Relaxed structures: Pm-3m VIr3(100) on Fd-3m Ca2Ta2O7(100)

4 cells of VIr3(100) on 1 of Ca2Ta2O7(100), with [001] along [011]; the film is strained by −3.1% and −3.1% in the plane and +2.2% along its normal. The learned potential PET-MAD placed the film on the substrate, for up to three pairs of terminations. DFT then relaxed up to 6 Å on each side of the interface, with the rest of the substrate held and the rest of the film rigid, and the same atoms of each slab alone.

The interface (14 Ca, 48 Ir, 49 O, 14 Ta and 16 V atoms), relaxed in r2SCAN+rVV10:
141
Lattice="7.3624 0 0 0 7.3624 0 0 0 50.4" pbc="T T F"
O 6.198 1.762 7.522
Ca 4.042 1.666 8.843
Ta 7.317 1.799 8.934
O 0.443 3.461 9.408
O 1.456 0.627 9.468
O 6.111 5.891 10.021
O 3.702 3.273 10.075
O 5.98 1.492 10.193
O 3.764 0.005 10.566
Ca 5.628 3.789 11.108
Ta 5.646 7.126 11.207
Ta 1.981 0.118 11.296
Ca 1.924 3.752 11.263
O 0.133 7.338 11.943
O 2.256 1.55 12.422
O 2.337 5.907 12.351
O 0.037 3.694 12.548
O 5.15 1.343 12.647
O 5.164 5.869 12.594
O 3.668 3.697 13.165
Ca 7.352 1.842 13.806
Ta 3.79 1.857 13.807
Ta 3.693 5.524 13.859
Ca 7.355 5.497 13.858
O 3.681 0 14.538
O 0 0 15.132
O 2.261 2.261 15.132
O 5.101 2.261 15.132
O 2.261 5.101 15.132
O 5.101 5.101 15.132
O 0 3.681 15.727
Ca 1.841 0 16.434
Ca 5.522 0 16.434
Ta 1.841 3.681 16.434
Ta 5.522 3.681 16.434
O 3.681 3.681 17.141
O 3.681 0 17.735
O 1.42 2.261 17.735
O 5.943 2.261 17.735
O 1.42 5.101 17.735
O 5.943 5.101 17.735
O 0 0 18.33
Ta 0 1.841 19.037
Ca 3.681 1.841 19.037
Ta 0 5.522 19.037
Ca 3.681 5.522 19.037
O 0 3.681 19.744
O 1.42 1.42 20.338
O 5.943 1.42 20.338
O 3.681 3.681 20.338
O 1.42 5.943 20.338
O 5.943 5.943 20.338
O 3.681 0 20.933
Ca 1.853 3.734 21.638
Ca 5.52 3.748 21.639
Ta 5.51 7.351 21.622
Ta 1.851 7.253 21.663
O 7.356 0.016 22.289
O 0.021 3.739 22.941
O 2.304 5.968 22.947
O 5.132 5.952 22.903
O 5.141 1.447 23.022
O 2.157 1.503 22.955
O 3.734 3.669 23.54
Ca 7.295 1.77 23.965
Ta 3.562 1.81 24.108
Ca 7.337 5.614 24.229
Ta 3.958 5.456 24.442
O 3.748 0.037 24.885
O 0.397 0.133 25.2
O 5.376 4.981 25.408
O 2.492 5.085 25.721
O 2.871 2.376 25.816
Ca 1.961 0.042 26.527
Ta 2.02 3.707 27.039
O 0.76 2.281 27.425
O 0.622 5.03 27.481
V 0.802 1.819 29.156
V 0.716 5.557 29.157
Ir 2.986 3.729 29.304
V 4.439 1.684 29.427
Ir 6.008 3.669 29.4
V 4.509 5.721 29.414
Ir 6.405 0.057 29.458
Ir 2.539 7.35 29.488
Ir 0.821 3.699 30.91
Ir 4.49 0.018 31.325
Ir 2.647 1.878 31.333
Ir 6.335 5.521 31.348
Ir 6.339 1.881 31.396
Ir 2.645 5.516 31.381
Ir 0.802 0.017 31.466
Ir 4.507 3.699 31.503
Ir 2.653 0.019 33.315
Ir 6.307 0.014 33.311
V 0.808 1.847 33.29
V 4.49 1.874 33.3
Ir 2.61 3.689 33.291
Ir 6.367 3.705 33.308
V 0.817 5.548 33.286
V 4.48 5.522 33.3
Ir 0.807 0.015 35.253
Ir 4.488 0.015 35.253
Ir 2.647 1.858 35.253
Ir 6.328 1.858 35.253
Ir 0.807 3.696 35.253
Ir 4.488 3.696 35.253
Ir 2.647 5.539 35.253
Ir 6.328 5.539 35.253
Ir 2.646 0.017 37.196
Ir 6.327 0.017 37.196
V 0.806 1.857 37.195
V 4.487 1.857 37.195
Ir 2.646 3.698 37.196
Ir 6.327 3.698 37.196
V 0.806 5.538 37.195
V 4.487 5.538 37.195
Ir 0.807 0.017 39.122
Ir 4.488 0.017 39.122
Ir 2.648 1.858 39.121
Ir 6.329 1.858 39.121
Ir 0.807 3.698 39.122
Ir 4.488 3.698 39.122
Ir 2.648 5.539 39.121
Ir 6.329 5.539 39.121
Ir 2.646 0.017 41.071
Ir 6.327 0.017 41.071
V 0.807 1.855 41.097
V 4.488 1.855 41.097
Ir 2.646 3.698 41.071
Ir 6.327 3.698 41.071
V 0.807 5.536 41.097
V 4.488 5.536 41.097
Ir 0.808 0.017 42.911
Ir 4.489 0.017 42.911
Ir 2.65 1.857 42.911
Ir 6.331 1.857 42.911
Ir 0.808 3.698 42.911
Ir 4.489 3.698 42.911
Ir 2.65 5.538 42.911
Ir 6.331 5.538 42.911

The strained slab of Pm-3m VIr3(100) alone (48 Ir and 16 V atoms), relaxed in r2SCAN+rVV10:
64
Lattice="7.3624 0 0 0 7.3624 0 0 0 26.88" pbc="T T F"
Ir 2.672 0.008 6.734
Ir 6.353 0.008 6.734
V 0.832 1.849 6.679
V 4.513 1.849 6.679
Ir 2.672 3.689 6.734
Ir 6.353 3.689 6.734
V 0.832 5.53 6.679
V 4.513 5.53 6.679
Ir 0.831 0.008 8.629
Ir 4.513 0.008 8.629
Ir 2.672 1.849 8.63
Ir 6.353 1.849 8.63
Ir 0.831 3.689 8.629
Ir 4.513 3.689 8.629
Ir 2.672 5.53 8.63
Ir 6.353 5.53 8.63
Ir 2.672 0.008 10.59
Ir 6.353 0.008 10.59
V 0.831 1.849 10.573
V 4.513 1.849 10.573
Ir 2.672 3.689 10.59
Ir 6.353 3.689 10.59
V 0.831 5.53 10.573
V 4.513 5.53 10.573
Ir 0.832 0.007 12.525
Ir 4.513 0.007 12.525
Ir 2.671 1.85 12.525
Ir 6.353 1.85 12.525
Ir 0.832 3.688 12.525
Ir 4.513 3.688 12.525
Ir 2.671 5.531 12.525
Ir 6.353 5.531 12.525
Ir 2.671 0.008 14.468
Ir 6.352 0.008 14.468
V 0.831 1.848 14.466
V 4.512 1.848 14.466
Ir 2.671 3.69 14.468
Ir 6.352 3.69 14.468
V 0.831 5.529 14.466
V 4.512 5.529 14.466
Ir 0.832 0.008 16.393
Ir 4.513 0.008 16.393
Ir 2.673 1.85 16.392
Ir 6.354 1.85 16.392
Ir 0.832 3.689 16.393
Ir 4.513 3.689 16.393
Ir 2.673 5.531 16.392
Ir 6.354 5.531 16.392
Ir 2.671 0.009 18.343
Ir 6.352 0.009 18.343
Ir 2.671 3.69 18.343
Ir 6.352 3.69 18.343
V 0.832 1.846 18.369
V 4.513 1.846 18.369
V 0.832 5.528 18.369
V 4.513 5.528 18.369
Ir 0.833 0.008 20.183
Ir 4.514 0.008 20.183
Ir 2.675 1.848 20.183
Ir 6.356 1.848 20.183
Ir 0.833 3.689 20.183
Ir 4.514 3.689 20.183
Ir 2.675 5.529 20.183
Ir 6.356 5.529 20.183

The interface (14 Ca, 48 Ir, 49 O, 14 Ta and 16 V atoms), relaxed in r2SCAN+rVV10:
141
Lattice="7.3624 0 0 0 7.3624 0 0 0 50.4" pbc="T T F"
O 6.198 1.762 7.556
Ca 4.042 1.666 8.877
Ta 7.317 1.799 8.968
O 0.443 3.461 9.442
O 1.456 0.627 9.502
O 3.702 3.273 10.11
O 6.111 5.891 10.055
O 5.98 1.492 10.227
O 3.764 0.005 10.6
Ca 5.628 3.789 11.142
Ta 5.646 7.126 11.241
Ta 1.981 0.118 11.33
Ca 1.924 3.752 11.297
O 0.133 7.338 11.977
O 2.337 5.907 12.385
O 2.256 1.55 12.456
O 0.037 3.694 12.582
O 5.164 5.869 12.628
O 5.15 1.343 12.681
O 3.668 3.697 13.199
Ca 7.352 1.842 13.841
Ta 3.79 1.857 13.841
Ta 3.693 5.524 13.893
Ca 7.355 5.497 13.892
O 3.681 0 14.572
O 0 0 15.166
O 2.261 2.261 15.166
O 5.101 2.261 15.166
O 2.261 5.101 15.166
O 5.101 5.101 15.166
O 0 3.681 15.761
Ca 1.841 0 16.468
Ca 5.522 0 16.468
Ta 1.841 3.681 16.468
Ta 5.522 3.681 16.468
O 3.681 3.681 17.175
O 3.681 0 17.77
O 1.42 2.261 17.77
O 5.943 2.261 17.77
O 1.42 5.101 17.77
O 5.943 5.101 17.77
O 0 0 18.364
Ta 0 1.841 19.071
Ca 3.681 1.841 19.071
Ta 0 5.522 19.071
Ca 3.681 5.522 19.071
O 0 3.681 19.778
O 1.42 1.42 20.372
O 5.943 1.42 20.372
O 3.681 3.681 20.372
O 1.42 5.943 20.372
O 5.943 5.943 20.372
O 3.681 0 20.967
Ca 1.828 3.716 21.641
Ca 5.528 3.738 21.649
Ta 1.844 7.25 21.703
Ta 5.521 7.352 21.656
O 7.356 0.025 22.324
O 0.003 3.717 22.902
O 5.145 5.936 22.94
O 2.162 1.503 23.004
O 2.304 5.962 22.979
O 5.136 1.428 23.071
O 3.757 3.66 23.617
Ta 3.571 1.808 24.144
Ca 7.292 1.804 24.085
Ca 7.335 5.473 24.346
Ta 3.967 5.475 24.45
O 3.731 0.038 24.923
O 0.395 0.072 25.297
O 5.323 5.092 25.523
O 2.448 5.084 25.705
O 2.864 2.332 25.894
O 0.205 3.266 25.898
Ca 2.019 7.331 26.524
Ta 1.699 3.656 26.759
O 0.937 5.266 27.746
Ir 1.759 2.474 29.245
Ir 7.241 0.704 29.346
Ir 3.608 4.318 29.326
Ir 7.208 4.358 29.267
Ir 3.594 0.699 29.359
Ir 5.425 2.496 29.352
Ir 1.748 6.227 29.362
Ir 5.401 6.22 29.351
V 3.591 2.526 31.119
V 7.266 2.519 31.095
V 3.582 6.198 31.09
V 7.25 6.208 31.097
Ir 1.746 4.318 31.229
Ir 5.459 4.35 31.25
Ir 1.743 0.639 31.262
Ir 5.435 0.655 31.275
Ir 3.583 0.66 33.185
Ir 7.273 0.657 33.193
Ir 1.746 2.51 33.186
Ir 5.428 2.511 33.184
Ir 3.581 4.338 33.175
Ir 7.271 4.339 33.183
Ir 1.748 6.181 33.19
Ir 5.432 6.183 33.195
Ir 1.745 0.664 35.111
Ir 5.426 0.664 35.111
V 3.586 2.504 35.11
V 7.268 2.504 35.11
Ir 1.745 4.346 35.111
Ir 5.426 4.346 35.111
V 3.586 6.185 35.11
V 7.268 6.185 35.11
Ir 3.587 0.662 37.053
Ir 7.268 0.662 37.053
Ir 1.746 2.505 37.053
Ir 5.427 2.505 37.053
Ir 3.587 4.344 37.053
Ir 7.268 4.344 37.053
Ir 1.746 6.186 37.053
Ir 5.427 6.186 37.053
V 3.59 2.503 38.934
V 7.271 2.503 38.934
V 3.59 6.184 38.934
V 7.271 6.184 38.934
Ir 1.744 0.662 39.004
Ir 5.425 0.662 39.004
Ir 1.744 4.344 39.004
Ir 5.425 4.344 39.004
Ir 3.587 0.662 40.953
Ir 7.268 0.662 40.953
Ir 1.745 2.504 40.952
Ir 5.426 2.504 40.952
Ir 3.587 4.343 40.953
Ir 7.268 4.343 40.953
Ir 1.745 6.185 40.952
Ir 5.426 6.185 40.952
V 3.592 2.503 42.805
V 7.273 2.503 42.805
V 3.592 6.184 42.805
V 7.273 6.184 42.805
Ir 1.745 0.661 42.88
Ir 5.426 0.661 42.88
Ir 1.745 4.343 42.88
Ir 5.426 4.343 42.88

The strained slab of Pm-3m VIr3(100) alone (48 Ir and 16 V atoms), relaxed in r2SCAN+rVV10:
64
Lattice="7.3624 0 0 0 7.3624 0 0 0 26.88" pbc="T T F"
Ir 3.599 0.64 6.643
Ir 7.281 0.643 6.643
Ir 1.761 2.482 6.644
Ir 5.44 2.482 6.644
Ir 3.6 4.324 6.643
Ir 7.281 4.322 6.643
Ir 1.759 6.163 6.643
Ir 5.442 6.163 6.644
V 3.6 2.482 8.396
V 7.281 2.482 8.396
V 3.6 6.163 8.396
V 7.281 6.163 8.396
Ir 1.759 0.642 8.562
Ir 5.44 0.642 8.562
Ir 1.759 4.323 8.562
Ir 5.44 4.323 8.562
Ir 3.6 0.642 10.487
Ir 7.281 0.641 10.487
Ir 1.759 2.482 10.487
Ir 5.441 2.482 10.487
Ir 3.6 4.322 10.487
Ir 7.281 4.323 10.487
Ir 1.76 6.163 10.487
Ir 5.44 6.163 10.487
Ir 1.759 0.642 12.413
Ir 5.44 0.642 12.413
V 3.6 2.482 12.412
V 7.281 2.482 12.412
Ir 1.759 4.323 12.413
Ir 5.44 4.323 12.413
V 3.6 6.163 12.412
V 7.281 6.163 12.412
Ir 3.6 0.64 14.354
Ir 7.282 0.64 14.354
Ir 1.759 2.483 14.355
Ir 5.44 2.483 14.355
Ir 3.6 4.321 14.354
Ir 7.282 4.321 14.354
Ir 1.759 6.164 14.355
Ir 5.44 6.164 14.355
V 3.603 2.481 16.236
V 7.285 2.481 16.236
V 3.603 6.162 16.236
V 7.285 6.162 16.236
Ir 1.758 0.64 16.305
Ir 5.439 0.64 16.305
Ir 1.758 4.321 16.305
Ir 5.439 4.321 16.305
Ir 3.6 0.64 18.255
Ir 7.282 0.64 18.255
Ir 1.759 2.482 18.253
Ir 5.44 2.482 18.253
Ir 3.6 4.321 18.255
Ir 7.282 4.321 18.255
Ir 1.759 6.163 18.253
Ir 5.44 6.163 18.253
V 3.605 2.481 20.107
V 7.287 2.481 20.107
V 3.605 6.162 20.107
V 7.287 6.162 20.107
Ir 1.759 0.639 20.182
Ir 5.44 0.639 20.182
Ir 1.759 4.32 20.182
Ir 5.44 4.32 20.182
